Relaxed surfaces of ZrB (R-3m)

Miller indices refer to the conventional cell with roughly a = 3.2 Å, c = 19.0 Å. A slab's termination, or an adsorbate's site, needn't be the most stable one. Unless it was free, the lattice is the bulk crystal's, which may come from another functional.

A (0001) slab with H added as an adsorbate (B12HZr12), relaxed in RPBE with the first 15 atoms held:
25
Lattice="0 5.5618 0 -4.8166 2.7809 0 0 0 24.7897" pbc="T T F"
Zr 0 0 6.286
Zr -1.606 2.781 6.286
Zr -3.211 5.562 6.286
B -1.606 0.927 7.981
B -3.211 1.854 7.976
B 0 1.854 7.976
B -3.211 3.708 7.981
B 0 3.708 7.981
B -1.606 4.635 7.976
Zr 0 0 9.698
Zr -1.606 2.781 9.698
Zr -3.211 5.562 9.698
Zr -3.211 1.854 12.592
Zr 0 1.854 12.592
Zr -1.606 4.635 12.592
B -1.605 0.927 14.316
B -4.813 2.783 14.315
B -1.61 2.784 14.315
B -3.211 3.708 14.287
B 0 3.708 14.316
B -3.211 5.557 14.315
Zr -3.211 1.888 16.006
Zr -4.787 4.618 16.006
Zr -1.634 4.618 16.006
H -3.211 3.708 17.154

A (0001) slab with H added as an adsorbate (B12HZr12), relaxed in RPBE with the first 15 atoms held:
25
Lattice="0 5.5618 0 -4.8166 2.7809 0 0 0 24.7897" pbc="T T F"
Zr 0 0 6.286
Zr -1.606 2.781 6.286
Zr -3.211 5.562 6.286
B -1.606 0.927 7.981
B -3.211 1.854 7.976
B 0 1.854 7.976
B -3.211 3.708 7.981
B 0 3.708 7.981
B -1.606 4.635 7.976
Zr 0 0 9.698
Zr -1.606 2.781 9.698
Zr -3.211 5.562 9.698
Zr -3.211 1.854 12.592
Zr 0 1.854 12.592
Zr -1.606 4.635 12.592
B 0 0 14.292
B -1.601 0.925 14.31
B -1.605 2.781 14.323
B -3.215 3.705 14.309
B 0 3.712 14.309
B -3.211 5.562 14.323
Zr -3.242 1.872 16.007
Zr -4.816 4.599 16.007
Zr -1.574 4.652 16.007
H -4.813 2.779 17.151
